Relaxed surfaces of AlW2 (P-3m1)

Miller indices refer to the conventional cell with roughly a = 4.4 Å, c = 2.7 Å. A slab's termination, or an adsorbate's site, needn't be the most stable one. Unless it was free, the lattice is the bulk crystal's, which may come from another functional.

A (11-20) slab (4 Al and 8 W atoms), relaxed in r2SCAN:
12
Lattice="2.7241 0 0 0 7.6873 0 0 0 21.3974" pbc="T T F"
Al 0 0 7.292
W 1.57 2.542 7.448
W 1.154 5.145 7.448
Al 0 3.844 9.539
W 0.959 1.28 9.594
W 1.765 6.407 9.594
W 1.765 2.563 11.804
W 0.959 5.124 11.804
Al 0 0 11.858
W 1.154 1.302 13.95
W 1.57 6.386 13.95
Al 0 3.844 14.105

A (11-20) slab with H2O added as an adsorbate (12 Al, 2 H, 1 O and 24 W atoms), relaxed in r2SCAN with the first 18 atoms held:
39
Lattice="2.7241 7.6873 0 -8.1724 0 0 0 0 21.3974" pbc="T T F"
Al -5.448 0 6.042
Al -2.724 0 6.042
Al 0 0 6.042
W -6.603 2.542 6.198
W -3.879 2.542 6.198
W -1.154 2.542 6.198
W -4.294 5.145 6.198
W -1.57 5.145 6.198
W 1.154 5.145 6.198
W -7.214 1.28 8.344
W -4.489 1.28 8.344
W -1.765 1.28 8.344
Al -5.448 3.844 8.289
Al -2.724 3.844 8.289
Al 0 3.844 8.289
W -3.683 6.407 8.344
W -0.959 6.407 8.344
W 1.765 6.407 8.344
W -6.42 2.565 10.547
W -4.491 5.119 10.548
W 0.966 5.128 10.544
Al -2.727 0.009 10.615
Al -0.004 0.001 10.594
W -3.677 2.558 10.55
W -0.978 2.57 10.566
W -1.757 5.109 10.55
Al -2.731 7.674 10.589
W -7.037 1.293 12.668
W -4.339 1.269 12.679
W -3.852 6.381 12.697
W -1.132 6.377 12.713
W 1.588 6.394 12.682
Al -5.44 3.829 12.845
Al -2.723 3.849 12.811
Al 0.024 3.854 12.827
W -1.631 1.267 12.854
O -1.548 1.388 15.134
H -2.2 0.715 15.382
H -0.683 1.033 15.383

A (11-20) slab with NH3 added as an adsorbate (12 Al, 3 H, 1 N and 24 W atoms), relaxed in r2SCAN with the first 18 atoms held:
40
Lattice="2.7241 7.6873 0 -8.1724 0 0 0 0 21.3974" pbc="T T F"
Al -5.448 0 6.042
Al -2.724 0 6.042
Al 0 0 6.042
W -6.603 2.542 6.198
W -3.879 2.542 6.198
W -1.154 2.542 6.198
W -4.294 5.145 6.198
W -1.57 5.145 6.198
W 1.154 5.145 6.198
W -7.214 1.28 8.344
W -4.489 1.28 8.344
W -1.765 1.28 8.344
Al -5.448 3.844 8.289
Al -2.724 3.844 8.289
Al 0 3.844 8.289
W -3.683 6.407 8.344
W -0.959 6.407 8.344
W 1.765 6.407 8.344
W -3.7 2.563 10.547
W -4.479 5.13 10.543
W -1.765 5.118 10.548
W 0.971 5.108 10.549
Al -0.008 0.006 10.615
W -6.428 2.572 10.566
W -0.954 2.555 10.55
Al -2.73 7.686 10.593
Al -0.01 7.672 10.587
W -4.319 1.29 12.667
W -1.618 1.261 12.678
W -3.856 6.392 12.685
W -1.123 6.377 12.697
W 1.596 6.373 12.717
Al -2.712 3.825 12.843
Al 0.005 3.846 12.791
Al -5.418 3.859 12.81
W -7.086 1.257 12.891
N -6.969 1.446 15.143
H -7.779 0.982 15.54
H -6.134 0.98 15.48
H -6.953 2.407 15.467

A (01-11) slab (4 Al and 8 W atoms), relaxed in r2SCAN:
12
Lattice="4.4383 0 0 -2.2191 4.7111 0 0 0 21.5569" pbc="T T F"
Al 0 1.613 7.234
W 2.219 0.011 7.482
W 2.219 3.256 7.602
W 2.219 1.501 9.593
Al 0 3.112 9.645
W 0 0.038 9.711
W 2.219 3.127 11.846
Al 2.219 0.053 11.912
W 0 1.663 11.964
W 2.219 4.62 13.955
W 0 3.154 14.075
Al 2.219 1.552 14.323

A (01-11) slab with H2O added as an adsorbate (12 Al, 2 H, 1 O and 24 W atoms), relaxed in r2SCAN with the first 18 atoms held:
39
Lattice="-6.6574 4.7111 0 -6.6574 -4.7111 0 0 0 21.5569" pbc="T T F"
Al -6.657 -3.098 5.984
Al -8.877 1.613 5.984
Al -4.438 1.613 5.984
W -11.096 0.011 6.232
W -6.657 0.011 6.232
W -2.219 0.011 6.232
W -8.877 -1.455 6.352
W -4.438 -1.455 6.352
W -6.657 3.256 6.352
W -11.096 1.501 8.343
W -6.657 1.501 8.343
W -2.219 1.501 8.343
Al -6.657 -1.599 8.395
Al -8.877 3.112 8.395
Al -4.438 3.112 8.395
W -6.657 -4.673 8.461
W -8.877 0.038 8.461
W -4.438 0.038 8.461
W -8.854 -1.588 10.597
W -4.46 -1.589 10.597
Al -11.096 0.034 10.638
Al -2.219 0.04 10.644
W -6.658 3.114 10.598
W -6.657 -3.056 10.742
Al -6.657 0.049 10.678
W -8.884 1.662 10.706
W -4.43 1.665 10.704
W -8.86 -0.069 12.691
W -4.451 -0.067 12.687
W -6.658 4.583 12.706
W -11.082 -1.564 12.813
W -2.234 -1.562 12.815
W -6.659 -1.487 12.957
Al -11.102 1.534 12.965
Al -2.209 1.538 12.989
Al -6.656 1.569 13.109
O -6.639 -1.743 15.212
H -6.368 -2.656 15.385
H -5.923 -1.175 15.526

A (01-11) slab with NH3 added as an adsorbate (12 Al, 3 H, 1 N and 24 W atoms), relaxed in r2SCAN with the first 18 atoms held:
40
Lattice="-6.6574 4.7111 0 -6.6574 -4.7111 0 0 0 21.5569" pbc="T T F"
Al -6.657 -3.098 5.984
Al -8.877 1.613 5.984
Al -4.438 1.613 5.984
W -11.096 0.011 6.232
W -6.657 0.011 6.232
W -2.219 0.011 6.232
W -8.877 -1.455 6.352
W -4.438 -1.455 6.352
W -6.657 3.256 6.352
W -11.096 1.501 8.343
W -6.657 1.501 8.343
W -2.219 1.501 8.343
Al -6.657 -1.599 8.395
Al -8.877 3.112 8.395
Al -4.438 3.112 8.395
W -6.657 -4.673 8.461
W -8.877 0.038 8.461
W -4.438 0.038 8.461
W -8.852 -1.589 10.596
W -4.463 -1.589 10.596
Al -11.095 0.034 10.638
Al -2.22 0.035 10.639
W -6.658 3.113 10.599
W -6.657 -3.06 10.743
Al -6.657 0.049 10.678
W -8.885 1.664 10.705
W -4.43 1.665 10.705
W -8.863 -0.065 12.69
W -4.452 -0.064 12.692
W -6.658 4.578 12.707
W -11.08 -1.563 12.814
W -2.237 -1.564 12.815
W -6.655 -1.469 12.979
Al -11.109 1.537 12.958
Al -2.207 1.543 12.957
Al -6.658 1.571 13.103
N -6.644 -1.691 15.235
H -7.305 -2.388 15.558
H -5.72 -1.957 15.554
H -6.882 -0.801 15.658
